Relaxed structures from a DFT study of these cases:
- Cl in place of one Co atom 0.2 Å below the Al/Co-terminated CoAl(110) surface
- Cl in place of one Co atom 2.1 Å below the Al/Co-terminated CoAl(110) surface
- Cl in place of one Co atom 4.1 Å below the Al/Co-terminated CoAl(110) surface

They can include metastable forms, forms that only their symmetry keeps from distorting, and reference structures, such as a clean host or a free molecule. Many lattices were held, and may come from another functional. Learned potentials proposed many of the starting structures, and made any amorphous part.

A slab (36 Al, 1 Cl and 35 Co atoms), relaxed in rev-vdW-DF2 with the first 24 atoms held:
72
Lattice="8.509 0 0 -2.8363 8.0223 0 0 0 23.5" pbc="T T F"
Al 0 0 5.5
Co 6.145 0.669 5.5
Al 3.782 1.337 5.5
Co 1.418 2.006 5.5
Al -0.945 2.674 5.5
Co 5.2 3.343 5.5
Al 2.836 4.011 5.5
Co 0.473 4.68 5.5
Al -1.891 5.348 5.5
Co 4.255 6.017 5.5
Al 1.891 6.685 5.5
Co -0.473 7.354 5.5
Co 4.255 0 7.506
Al 1.891 0.669 7.506
Co -0.473 1.337 7.506
Al 5.673 2.006 7.506
Co 3.309 2.674 7.506
Al 0.945 3.343 7.506
Co -1.418 4.011 7.506
Al 4.727 4.68 7.506
Co 2.364 5.348 7.506
Al 0 6.017 7.506
Co -2.364 6.685 7.506
Al 3.782 7.354 7.506
Co 6.146 0.671 9.512
Al 3.781 1.337 9.501
Co 1.414 2.005 9.508
Al -0.947 2.679 9.51
Co 5.201 3.342 9.516
Al 2.837 4.011 9.501
Co 0.472 4.68 9.515
Al -1.89 5.345 9.512
Co 4.258 6.017 9.511
Al 1.893 6.686 9.5
Co -0.472 7.352 9.511
Al -2.836 8.021 9.509
Co 4.256 0 11.503
Al 1.887 0.664 11.515
Co -0.475 1.348 11.51
Al 5.673 2.008 11.528
Co 3.302 2.67 11.5
Al 0.945 3.344 11.522
Co -1.416 4.011 11.545
Al 4.734 4.675 11.525
Co 2.372 5.353 11.496
Al 0 6.012 11.524
Co 6.147 6.676 11.518
Al 3.786 7.362 11.52
Al -0.004 0.016 13.491
Co 6.154 0.689 13.529
Al 3.769 1.326 13.51
Co 1.412 2.005 13.506
Co 5.209 3.332 13.525
Al 2.846 4.018 13.503
Co 0.475 4.673 13.517
Co 4.266 6.019 13.5
Al 1.898 6.691 13.506
Co -0.483 7.336 13.5
Al -0.946 2.688 13.586
Al 6.627 5.312 13.607
Co 3.369 2.702 15.419
Co 2.309 5.35 15.429
Co -2.389 6.784 15.409
Co 1.432 8.013 15.425
Co -0.393 1.311 15.497
Al 1.96 0.695 15.649
Al 5.626 1.978 15.628
Al 1.04 3.334 15.571
Al 4.703 4.734 15.585
Al -0.024 6.046 15.594
Al 3.746 7.336 15.635
Cl 7.245 2.549 17.218

A slab (36 Al, 1 Cl and 35 Co atoms), relaxed in rev-vdW-DF2 with the first 24 atoms held:
72
Lattice="8.509 0 0 -2.8363 8.0223 0 0 0 23.5" pbc="T T F"
Al 0 0 5.5
Co 6.145 0.669 5.5
Al 3.782 1.337 5.5
Co 1.418 2.006 5.5
Al -0.945 2.674 5.5
Co 5.2 3.343 5.5
Al 2.836 4.011 5.5
Co 0.473 4.68 5.5
Al -1.891 5.348 5.5
Co 4.255 6.017 5.5
Al 1.891 6.685 5.5
Co -0.473 7.354 5.5
Co 4.255 0 7.506
Al 1.891 0.669 7.506
Co -0.473 1.337 7.506
Al 5.673 2.006 7.506
Co 3.309 2.674 7.506
Al 0.945 3.343 7.506
Co -1.418 4.011 7.506
Al 4.727 4.68 7.506
Co 2.364 5.348 7.506
Al 0 6.017 7.506
Co -2.364 6.685 7.506
Al 3.782 7.354 7.506
Al -0.001 0.001 9.509
Co 6.145 0.67 9.514
Al 3.781 1.337 9.501
Co 1.415 2.006 9.508
Al -0.947 2.677 9.512
Co 5.201 3.343 9.515
Al 2.837 4.012 9.501
Co 0.472 4.68 9.515
Al -1.889 5.344 9.51
Co 4.259 6.016 9.51
Al 1.893 6.685 9.502
Co -0.473 7.352 9.51
Co 4.255 0 11.503
Al 1.887 0.668 11.514
Co -0.475 1.345 11.518
Al 5.674 2.013 11.526
Co 3.302 2.673 11.496
Al 0.94 3.345 11.522
Co -1.417 4.013 11.544
Al 4.731 4.678 11.526
Co 2.372 5.35 11.5
Al 0.002 6.016 11.523
Co -2.359 6.675 11.511
Al 3.79 7.35 11.521
Co 6.161 0.681 13.495
Al 3.778 1.334 13.504
Co 1.405 2.009 13.503
Co 5.2 3.354 13.524
Al 2.828 4.004 13.509
Co 0.467 4.687 13.513
Co 4.27 6.002 13.533
Al 1.907 6.695 13.508
Co -0.481 7.351 13.504
Al -2.831 8.006 13.493
Al -0.955 2.71 13.606
Al -1.886 5.335 13.587
Co 4.27 0.018 15.427
Co -0.429 1.248 15.41
Co 3.369 2.668 15.424
Co 2.326 5.336 15.426
Co -2.318 6.751 15.496
Al 5.713 1.976 15.579
Al 0.981 3.306 15.593
Al 4.652 4.668 15.63
Al 0.059 6.071 15.568
Al 3.745 7.333 15.63
Al 1.949 0.696 15.652
Cl 6.272 5.244 17.221

A slab (36 Al, 1 Cl and 35 Co atoms), relaxed in rev-vdW-DF2 with the first 24 atoms held:
72
Lattice="8.509 0 0 -2.8363 8.0223 0 0 0 23.5" pbc="T T F"
Al 0 0 5.5
Co 6.145 0.669 5.5
Al 3.782 1.337 5.5
Co 1.418 2.006 5.5
Al -0.945 2.674 5.5
Co 5.2 3.343 5.5
Al 2.836 4.011 5.5
Co 0.473 4.68 5.5
Al -1.891 5.348 5.5
Co 4.255 6.017 5.5
Al 1.891 6.685 5.5
Co -0.473 7.354 5.5
Co 4.255 0 7.506
Al 1.891 0.669 7.506
Co -0.473 1.337 7.506
Al 5.673 2.006 7.506
Co 3.309 2.674 7.506
Al 0.945 3.343 7.506
Co -1.418 4.011 7.506
Al 4.727 4.68 7.506
Co 2.364 5.348 7.506
Al 0 6.017 7.506
Co -2.364 6.685 7.506
Al 3.782 7.354 7.506
Al 0.001 0.001 9.509
Co 6.147 0.664 9.527
Al 3.79 1.337 9.51
Co 1.419 2.003 9.511
Al 7.557 2.668 9.511
Co 5.2 3.343 9.514
Al 2.831 4.012 9.501
Co 0.457 4.671 9.496
Al -1.889 5.352 9.499
Co 4.252 6.023 9.522
Al 1.893 6.685 9.508
Co -0.457 7.363 9.497
Co 4.27 0.005 11.526
Al 1.899 0.668 11.519
Co 8.023 1.324 11.526
Al 5.667 2.026 11.549
Co 3.313 2.684 11.51
Al 0.924 3.326 11.511
Co 7.08 4.02 11.516
Al 4.72 4.705 11.515
Co 2.337 5.33 11.488
Al 0.019 6.024 11.503
Co -2.33 6.695 11.485
Al 3.792 7.321 11.588
Co 6.125 0.734 13.524
Al 3.772 1.344 13.542
Co 1.386 1.955 13.514
Al -0.948 2.69 13.546
Al 2.734 3.894 13.503
Co 0.523 4.68 13.509
Al -1.736 5.351 13.494
Al 1.912 6.696 13.54
Co -0.478 7.359 13.51
Al 5.643 7.991 13.542
Co 5.176 3.405 13.579
Cl 4.428 5.515 14.334
Co 4.269 0.004 15.449
Co 8.023 1.319 15.45
Co 3.293 2.635 15.503
Co -1.409 4.018 15.49
Co 2.439 5.301 15.5
Co 6.127 6.581 15.505
Al 1.871 0.603 15.66
Al 5.673 2.014 15.675
Al 0.94 3.33 15.667
Al 0.051 6.002 15.66
Al 3.729 7.496 15.981
Al 4.779 4.457 16.458

A slab (36 Al, 1 Cl and 35 Co atoms), relaxed in rev-vdW-DF2 with the first 24 atoms held:
72
Lattice="8.509 0 0 -2.8363 8.0223 0 0 0 23.5" pbc="T T F"
Al 0 0 5.5
Co 6.145 0.669 5.5
Al 3.782 1.337 5.5
Co 1.418 2.006 5.5
Al -0.945 2.674 5.5
Co 5.2 3.343 5.5
Al 2.836 4.011 5.5
Co 0.473 4.68 5.5
Al -1.891 5.348 5.5
Co 4.255 6.017 5.5
Al 1.891 6.685 5.5
Co -0.473 7.354 5.5
Co 4.255 0 7.506
Al 1.891 0.669 7.506
Co -0.473 1.337 7.506
Al 5.673 2.006 7.506
Co 3.309 2.674 7.506
Al 0.945 3.343 7.506
Co -1.418 4.011 7.506
Al 4.727 4.68 7.506
Co 2.364 5.348 7.506
Al 0 6.017 7.506
Co -2.364 6.685 7.506
Al 3.782 7.354 7.506
Co 6.188 0.683 9.47
Al 3.773 1.334 9.453
Co 1.426 1.991 9.543
Al -0.927 2.687 9.501
Co 5.185 3.338 9.52
Al 2.828 3.995 9.534
Co 0.479 4.69 9.54
Al 6.608 5.346 9.511
Co 4.238 6.004 9.529
Al 1.883 6.691 9.535
Co -0.51 7.342 9.499
Al 5.665 8.013 9.505
Co 7.98 1.326 11.533
Al 5.777 2.153 11.491
Co -1.405 4.059 11.534
Co 6.152 6.661 11.545
Al 3.818 7.299 11.523
Al 1.761 0.649 11.56
Co 3.301 2.623 11.585
Al 0.93 3.324 11.561
Al 4.705 4.663 11.564
Co 2.36 5.288 11.561
Al 0.005 6.029 11.558
Cl 4.317 0.387 11.929
Co 6.041 0.676 13.547
Co 0.409 4.666 13.544
Co 4.184 6.006 13.548
Co 1.337 1.981 13.558
Al 7.501 2.669 13.568
Co 5.141 3.328 13.566
Al 2.776 3.985 13.626
Al 6.553 5.339 13.589
Co -0.584 7.328 13.638
Al 5.583 8.004 13.58
Al 1.837 6.569 13.706
Al 3.622 1.43 13.887
Co 7.924 1.318 15.483
Co 6.993 3.978 15.49
Co 6.026 6.668 15.52
Co 2.286 5.281 15.593
Co 1.324 7.958 15.578
Co 3.176 2.75 15.671
Al 0.813 3.316 15.733
Al 4.665 4.679 15.737
Al -0.106 5.969 15.744
Al 3.687 7.328 15.724
Al 1.773 0.658 15.779
Al 5.571 1.988 15.767
